Relaxed structures from a DFT study of Si(nPr)Cl3 adsorbed on Co(0001), with a full layer of H in fcc hollows

They can include metastable forms and reference structures, such as a clean host or a free molecule. Learned potentials proposed many of the starting structures, and made any amorphous part.

A slab (C3Cl3Co64H23Si, net moment 115.7 μB), relaxed in r2SCAN+rVV10 with the first 32 atoms held:
94
Lattice="9.8533 0 0 -4.9267 8.5332 0 0 0 28" pbc="T T F"
Co 0 1.422 5
Co 2.463 1.422 5
Co 4.927 1.422 5
Co 7.39 1.422 5
Co -1.232 3.555 5
Co 1.232 3.555 5
Co 3.695 3.555 5
Co 6.158 3.555 5
Co -2.463 5.689 5
Co 0 5.689 5
Co 2.463 5.689 5
Co 4.927 5.689 5
Co -3.695 7.822 5
Co -1.232 7.822 5
Co 1.232 7.822 5
Co 3.695 7.822 5
Co 1.232 0.711 7.001
Co 3.695 0.711 7.001
Co 6.158 0.711 7.001
Co 8.622 0.711 7.001
Co 0 2.844 7.001
Co 2.463 2.844 7.001
Co 4.927 2.844 7.001
Co 7.39 2.844 7.001
Co -1.232 4.978 7.001
Co 1.232 4.978 7.001
Co 3.695 4.978 7.001
Co 6.158 4.978 7.001
Co -2.463 7.111 7.001
Co 0 7.111 7.001
Co 2.463 7.111 7.001
Co 4.927 7.111 7.001
Co -0.026 1.437 9.053
Co 2.439 1.437 9.051
Co 4.902 1.437 9.055
Co 7.365 1.437 9.055
Co -1.258 3.57 9.055
Co 1.206 3.57 9.052
Co 3.672 3.57 9.054
Co 6.134 3.57 9.056
Co -2.488 5.703 9.053
Co -0.025 5.703 9.052
Co 2.438 5.703 9.053
Co 4.902 5.704 9.054
Co -3.72 7.836 9.053
Co -1.257 7.837 9.052
Co 1.207 7.838 9.054
Co 3.671 7.837 9.054
Co 1.206 0.719 11.025
Co 3.675 0.724 11.038
Co 6.13 0.725 11.04
Co 8.599 0.727 11.041
Co -0.031 2.863 11.032
Co 2.445 2.864 11.027
Co 4.902 2.858 11.039
Co 7.367 2.858 11.04
Co -1.254 4.988 11.035
Co 1.206 4.987 11.039
Co 3.67 4.989 11.037
Co 6.133 4.991 11.038
Co -2.489 7.126 11.03
Co -0.024 7.13 11.031
Co 2.44 7.125 11.027
Co 4.904 7.127 11.038
H 1.21 2.152 11.925
H -1.248 6.41 11.945
H 1.204 6.408 11.947
H 2.448 0.015 11.951
H 4.905 0.01 11.973
H 7.369 0.016 11.956
H 9.828 0.012 11.966
H 3.67 2.141 11.962
H 6.137 2.145 11.966
H 8.604 2.143 11.97
H -0.019 4.278 11.971
H 2.441 4.281 11.969
H 4.905 4.28 11.967
H 7.368 4.282 11.964
H 3.676 6.409 11.953
H 6.137 6.41 11.959
H 4.85 6.981 14.049
H 2.219 6.983 14.055
H 8.546 0.544 14.407
Cl 1.639 1.476 14.757
Cl -1.919 7.001 14.933
C 2.223 7.539 14.996
H 1.367 8.217 14.987
C 4.749 7.368 15.07
C 3.533 8.297 15.171
Si -3.5 8.139 15.558
H 4.621 6.492 15.719
H 2.075 6.819 15.804
H 8.458 0.281 16.136
Cl -3.39 8.33 17.587

A slab (C3Cl3Co64H23Si, net moment 115.7 μB), relaxed in r2SCAN+rVV10 with the first 32 atoms held:
94
Lattice="9.8533 0 0 -4.9267 8.5332 0 0 0 28" pbc="T T F"
Co 0 1.422 5
Co 2.463 1.422 5
Co 4.927 1.422 5
Co 7.39 1.422 5
Co -1.232 3.555 5
Co 1.232 3.555 5
Co 3.695 3.555 5
Co 6.158 3.555 5
Co -2.463 5.689 5
Co 0 5.689 5
Co 2.463 5.689 5
Co 4.927 5.689 5
Co -3.695 7.822 5
Co -1.232 7.822 5
Co 1.232 7.822 5
Co 3.695 7.822 5
Co 1.232 0.711 7.001
Co 3.695 0.711 7.001
Co 6.158 0.711 7.001
Co 8.622 0.711 7.001
Co 0 2.844 7.001
Co 2.463 2.844 7.001
Co 4.927 2.844 7.001
Co 7.39 2.844 7.001
Co -1.232 4.978 7.001
Co 1.232 4.978 7.001
Co 3.695 4.978 7.001
Co 6.158 4.978 7.001
Co -2.463 7.111 7.001
Co 0 7.111 7.001
Co 2.463 7.111 7.001
Co 4.927 7.111 7.001
Co -0.026 1.438 9.053
Co 2.438 1.438 9.054
Co 4.901 1.438 9.053
Co 7.365 1.438 9.053
Co -1.257 3.572 9.054
Co 1.207 3.571 9.054
Co 3.67 3.571 9.054
Co 6.132 3.57 9.053
Co -2.489 5.704 9.053
Co -0.025 5.704 9.055
Co 2.438 5.704 9.053
Co 4.901 5.704 9.053
Co -3.72 7.837 9.054
Co -1.256 7.838 9.053
Co 1.205 7.837 9.054
Co 3.669 7.838 9.053
Co 1.207 0.724 11.033
Co 3.665 0.729 11.037
Co 6.137 0.725 11.028
Co 8.595 0.726 11.039
Co -0.026 2.863 11.031
Co 2.444 2.86 11.036
Co 4.897 2.863 11.039
Co 7.367 2.863 11.032
Co -1.258 4.994 11.04
Co 1.208 4.994 11.041
Co 3.671 4.988 11.034
Co 6.133 4.988 11.036
Co -2.483 7.128 11.036
Co -0.025 7.122 11.036
Co 2.433 7.128 11.037
Co 4.901 7.13 11.026
H 4.902 0.012 11.947
H 6.137 2.15 11.948
H 1.21 2.154 11.946
H 3.663 6.409 11.941
H 6.146 6.41 11.942
H 2.444 0.009 11.964
H 7.371 0.011 11.965
H 9.826 0.021 11.959
H 3.674 2.144 11.973
H 8.603 2.147 11.956
H -0.021 4.28 11.965
H 2.441 4.28 11.965
H 4.906 4.286 11.971
H 7.368 4.28 11.968
H -1.254 6.414 11.968
H 1.211 6.414 11.969
H 8.113 1.147 14.064
H 5.48 1.155 14.099
H 1.948 7.595 14.472
Cl 4.909 6.665 14.744
Cl 1.355 1.139 14.934
C 5.497 0.62 15.051
C 8.025 0.774 15.091
H -0.29 8.481 15.071
C 1.877 8.389 15.223
Si 4.704 8.53 15.562
H 7.914 1.659 15.73
H 5.367 1.357 15.847
H 1.884 7.889 16.197
Cl 4.829 8.324 17.589

A slab (C3Cl3Co64H23Si, net moment 115.7 μB), relaxed in r2SCAN+rVV10 with the first 32 atoms held:
94
Lattice="9.8533 0 0 -4.9267 8.5332 0 0 0 28" pbc="T T F"
Co 0 1.422 5
Co 2.463 1.422 5
Co 4.927 1.422 5
Co 7.39 1.422 5
Co -1.232 3.555 5
Co 1.232 3.555 5
Co 3.695 3.555 5
Co 6.158 3.555 5
Co -2.463 5.689 5
Co 0 5.689 5
Co 2.463 5.689 5
Co 4.927 5.689 5
Co -3.695 7.822 5
Co -1.232 7.822 5
Co 1.232 7.822 5
Co 3.695 7.822 5
Co 1.232 0.711 7.001
Co 3.695 0.711 7.001
Co 6.158 0.711 7.001
Co 8.622 0.711 7.001
Co 0 2.844 7.001
Co 2.463 2.844 7.001
Co 4.927 2.844 7.001
Co 7.39 2.844 7.001
Co -1.232 4.978 7.001
Co 1.232 4.978 7.001
Co 3.695 4.978 7.001
Co 6.158 4.978 7.001
Co -2.463 7.111 7.001
Co 0 7.111 7.001
Co 2.463 7.111 7.001
Co 4.927 7.111 7.001
Co -0.024 1.436 9.055
Co 2.439 1.436 9.052
Co 4.903 1.437 9.052
Co 7.366 1.436 9.053
Co -1.255 3.569 9.053
Co 1.206 3.57 9.053
Co 3.671 3.57 9.052
Co 6.136 3.571 9.052
Co -2.488 5.703 9.055
Co -0.023 5.703 9.053
Co 2.44 5.703 9.054
Co 4.902 5.703 9.056
Co -3.719 7.836 9.055
Co -1.256 7.835 9.054
Co 1.208 7.835 9.054
Co 3.672 7.836 9.055
Co 1.207 0.727 11.037
Co 3.675 0.719 11.026
Co 6.132 0.725 11.035
Co 8.6 0.727 11.037
Co -0.024 2.853 11.04
Co 2.433 2.863 11.029
Co 4.909 2.865 11.028
Co 7.369 2.854 11.033
Co -1.254 4.993 11.029
Co 1.212 4.991 11.034
Co 3.672 4.989 11.041
Co 6.13 4.994 11.039
Co -2.489 7.122 11.04
Co -0.024 7.127 11.039
Co 2.442 7.124 11.033
Co 4.906 7.124 11.041
H 3.676 2.153 11.923
H 7.365 4.275 11.946
H 2.438 0.01 11.954
H 4.91 0.01 11.965
H 7.373 0.01 11.953
H 9.833 0.012 11.965
H 1.216 2.143 11.968
H 6.136 2.148 11.954
H 8.599 2.147 11.972
H -0.016 4.276 11.952
H 2.444 4.277 11.968
H 4.907 4.277 11.971
H -1.252 6.414 11.961
H 1.213 6.411 11.956
H 3.675 6.412 11.963
H 6.141 6.41 11.973
H 0.105 6.958 14.049
H -1.233 4.69 14.059
H -2.323 6.959 14.419
Cl 3.302 1.439 14.755
Cl 6.591 1.087 14.935
H 7.132 4.582 15.002
C -1.703 4.976 15.004
C -0.274 7.066 15.072
C -1.691 6.489 15.18
Si 4.805 0.307 15.559
H 0.42 6.511 15.715
H -1.152 4.483 15.808
H -2.132 6.749 16.147
Cl 4.696 0.503 17.588

A slab (C3Cl3Co64H23Si, net moment 115.7 μB), relaxed in r2SCAN+rVV10 with the first 32 atoms held:
94
Lattice="9.8533 0 0 -4.9267 8.5332 0 0 0 28" pbc="T T F"
Co 0 1.422 5
Co 2.463 1.422 5
Co 4.927 1.422 5
Co 7.39 1.422 5
Co -1.232 3.555 5
Co 1.232 3.555 5
Co 3.695 3.555 5
Co 6.158 3.555 5
Co -2.463 5.689 5
Co 0 5.689 5
Co 2.463 5.689 5
Co 4.927 5.689 5
Co -3.695 7.822 5
Co -1.232 7.822 5
Co 1.232 7.822 5
Co 3.695 7.822 5
Co 1.232 0.711 7.001
Co 3.695 0.711 7.001
Co 6.158 0.711 7.001
Co 8.622 0.711 7.001
Co 0 2.844 7.001
Co 2.463 2.844 7.001
Co 4.927 2.844 7.001
Co 7.39 2.844 7.001
Co -1.232 4.978 7.001
Co 1.232 4.978 7.001
Co 3.695 4.978 7.001
Co 6.158 4.978 7.001
Co -2.463 7.111 7.001
Co 0 7.111 7.001
Co 2.463 7.111 7.001
Co 4.927 7.111 7.001
Co -0.026 1.437 9.053
Co 2.438 1.438 9.052
Co 4.901 1.439 9.055
Co 7.365 1.438 9.053
Co -1.258 3.571 9.053
Co 1.206 3.571 9.052
Co 3.67 3.571 9.055
Co 6.132 3.571 9.056
Co -2.49 5.704 9.055
Co -0.026 5.704 9.052
Co 2.439 5.704 9.054
Co 4.901 5.704 9.056
Co -3.721 7.837 9.053
Co -1.258 7.837 9.053
Co 1.206 7.837 9.053
Co 3.67 7.837 9.053
Co 1.206 0.727 11.028
Co 3.673 0.73 11.032
Co 6.133 0.728 11.031
Co 8.598 0.727 11.035
Co -0.026 2.855 11.026
Co 2.442 2.861 11.039
Co 4.899 2.857 11.04
Co 7.364 2.861 11.041
Co -1.263 4.997 11.034
Co 1.213 4.995 11.031
Co 3.668 4.993 11.04
Co 6.136 4.992 11.04
Co -2.486 7.122 11.035
Co -0.027 7.123 11.038
Co 2.44 7.124 11.034
Co 4.902 7.125 11.038
H 2.447 0.011 11.943
H -0.022 4.29 11.931
H 4.902 0.012 11.954
H 7.369 0.013 11.952
H 9.834 0.014 11.956
H 1.219 2.147 11.95
H 3.67 2.144 11.97
H 6.135 2.147 11.964
H 8.592 2.14 11.958
H 2.438 4.276 11.969
H 4.904 4.279 11.962
H 7.374 4.276 11.971
H -1.252 6.413 11.971
H 1.21 6.413 11.961
H 3.674 6.415 11.968
H 6.135 6.417 11.966
H 1.224 7.93 14.114
H 3.785 8.51 14.071
H 7.049 1.74 14.51
Cl -0.112 3.292 14.738
Cl 1.881 0.653 14.912
C 8.555 0.318 15.101
H 5.07 0.373 15.113
C 1.13 8.441 15.075
C 7.162 0.942 15.25
Si 0.101 1.43 15.558
H 3.724 7.962 15.736
H 1.177 7.682 15.858
H 7.066 1.418 16.232
Cl 0.2 1.662 17.583

A slab (C3Cl3Co64H23Si, net moment 98.7 μB), relaxed in rev-vdW-DF2 with the first 32 atoms held:
94
Lattice="9.8918 0 0 -4.9459 8.5665 0 0 0 28.1092" pbc="T T F"
Co 0 1.428 5.019
Co 2.473 1.428 5.019
Co 4.946 1.428 5.019
Co 7.419 1.428 5.019
Co -1.237 3.569 5.019
Co 1.237 3.569 5.019
Co 3.709 3.569 5.019
Co 6.182 3.569 5.019
Co -2.473 5.711 5.019
Co 0 5.711 5.019
Co 2.473 5.711 5.019
Co 4.946 5.711 5.019
Co -3.709 7.853 5.019
Co -1.237 7.853 5.019
Co 1.237 7.853 5.019
Co 3.709 7.853 5.019
Co 1.237 0.714 7.028
Co 3.709 0.714 7.028
Co 6.182 0.714 7.028
Co 8.656 0.714 7.028
Co 0 2.855 7.028
Co 2.473 2.855 7.028
Co 4.946 2.855 7.028
Co 7.419 2.855 7.028
Co -1.237 4.997 7.028
Co 1.237 4.997 7.028
Co 3.709 4.997 7.028
Co 6.182 4.997 7.028
Co -2.473 7.139 7.028
Co 0 7.139 7.028
Co 2.473 7.139 7.028
Co 4.946 7.139 7.028
Co -0.002 1.429 9.047
Co 2.472 1.429 9.047
Co 4.945 1.429 9.048
Co 7.417 1.429 9.049
Co -1.239 3.57 9.047
Co 1.235 3.57 9.047
Co 3.709 3.57 9.047
Co 6.181 3.57 9.05
Co -2.474 5.711 9.048
Co -0.001 5.712 9.048
Co 2.472 5.711 9.048
Co 4.945 5.712 9.048
Co -3.711 7.853 9.047
Co -1.238 7.854 9.047
Co 1.235 7.854 9.047
Co 3.708 7.854 9.047
Co 1.235 0.714 11.024
Co 3.709 0.715 11.028
Co 6.179 0.716 11.031
Co 8.653 0.716 11.031
Co -0.004 2.858 11.028
Co 2.472 2.859 11.025
Co 4.943 2.856 11.033
Co 7.417 2.857 11.033
Co -1.238 4.998 11.03
Co 1.234 4.997 11.031
Co 3.707 4.997 11.03
Co 6.18 4.997 11.031
Co -2.475 7.141 11.027
Co -0.003 7.141 11.027
Co 2.47 7.14 11.026
Co 4.945 7.141 11.03
H 2.471 0.004 11.946
H 7.415 0.006 11.948
H 1.23 2.149 11.937
H -1.239 6.428 11.946
H 1.227 6.426 11.947
H 3.705 6.427 11.946
H 4.94 0.001 11.956
H 9.885 0.004 11.951
H 3.701 2.143 11.952
H 6.177 2.144 11.956
H 8.653 2.143 11.956
H -0.005 4.286 11.956
H 2.468 4.287 11.955
H 4.94 4.287 11.956
H 7.414 4.289 11.956
H 6.177 6.428 11.95
H 2.249 7.1 14.081
H 4.906 7.055 14.053
H 8.643 0.6 14.486
Cl 1.782 1.453 14.789
Cl -1.887 6.947 14.969
C 2.281 7.623 15.05
C 4.813 7.414 15.093
H 1.428 8.317 15.084
C 3.608 8.359 15.232
Si -3.445 8.143 15.594
H 4.678 6.514 15.721
H 2.136 6.868 15.839
H 8.568 0.284 16.22
Cl -3.333 8.329 17.638

A slab (C3Cl3Co64H23Si, net moment 100.5 μB), relaxed in vdW-DF2 with the first 32 atoms held:
94
Lattice="10.2031 0 0 -5.1016 8.8362 0 0 0 28.994" pbc="T T F"
Co 0 1.472 5.178
Co 2.55 1.472 5.178
Co 5.102 1.472 5.178
Co 7.652 1.472 5.178
Co -1.276 3.681 5.178
Co 1.276 3.681 5.178
Co 3.826 3.681 5.178
Co 6.377 3.681 5.178
Co -2.55 5.891 5.178
Co 0 5.891 5.178
Co 2.55 5.891 5.178
Co 5.102 5.891 5.178
Co -3.826 8.1 5.178
Co -1.276 8.1 5.178
Co 1.276 8.1 5.178
Co 3.826 8.1 5.178
Co 1.276 0.736 7.25
Co 3.826 0.736 7.25
Co 6.377 0.736 7.25
Co 8.928 0.736 7.25
Co 0 2.945 7.25
Co 2.55 2.945 7.25
Co 5.102 2.945 7.25
Co 7.652 2.945 7.25
Co -1.276 5.155 7.25
Co 1.276 5.155 7.25
Co 3.826 5.155 7.25
Co 6.377 5.155 7.25
Co -2.55 7.363 7.25
Co 0 7.363 7.25
Co 2.55 7.363 7.25
Co 5.102 7.363 7.25
Co -0.004 1.475 9.331
Co 2.549 1.474 9.332
Co 5.099 1.475 9.334
Co 7.649 1.475 9.334
Co -1.28 3.683 9.333
Co 1.272 3.683 9.332
Co 3.825 3.683 9.332
Co 6.374 3.683 9.335
Co -2.554 5.891 9.333
Co -0.003 5.892 9.333
Co 2.548 5.891 9.332
Co 5.099 5.892 9.332
Co -3.829 8.101 9.331
Co -1.278 8.102 9.332
Co 1.272 8.102 9.332
Co 3.823 8.102 9.331
Co 1.27 0.737 11.371
Co 3.824 0.739 11.38
Co 6.371 0.739 11.383
Co 8.922 0.74 11.38
Co 5.096 2.947 11.383
Co 7.648 2.948 11.384
Co -0.008 2.95 11.377
Co 2.549 2.951 11.375
Co -1.28 5.156 11.381
Co 1.27 5.155 11.38
Co 3.822 5.154 11.379
Co 6.372 5.156 11.381
Co -2.556 7.367 11.377
Co -0.006 7.367 11.378
Co 2.545 7.367 11.372
Co 5.098 7.367 11.376
H 2.545 0.007 12.262
H 5.093 0.003 12.277
H 7.645 0.006 12.271
H 10.192 0.003 12.268
H 1.267 2.219 12.25
H 3.814 2.212 12.274
H 6.368 2.213 12.276
H 8.922 2.211 12.276
H -0.008 4.423 12.276
H 2.542 4.424 12.275
H 5.092 4.424 12.275
H 7.643 4.425 12.276
H -1.281 6.631 12.267
H 1.265 6.63 12.263
H 3.819 6.632 12.262
H 6.365 6.633 12.269
H 2.223 7.122 14.527
H 4.893 7.249 14.51
H 8.632 0.423 15.009
Cl 1.439 1.494 15.229
Cl -2.168 7.315 15.392
C 2.225 7.597 15.512
C 4.791 7.575 15.551
H 1.333 8.225 15.583
C 3.506 8.43 15.723
Si -3.813 8.418 16.044
H 4.728 6.664 16.158
H 2.144 6.808 16.264
H 8.586 0.041 16.722
Cl -3.693 8.606 18.109
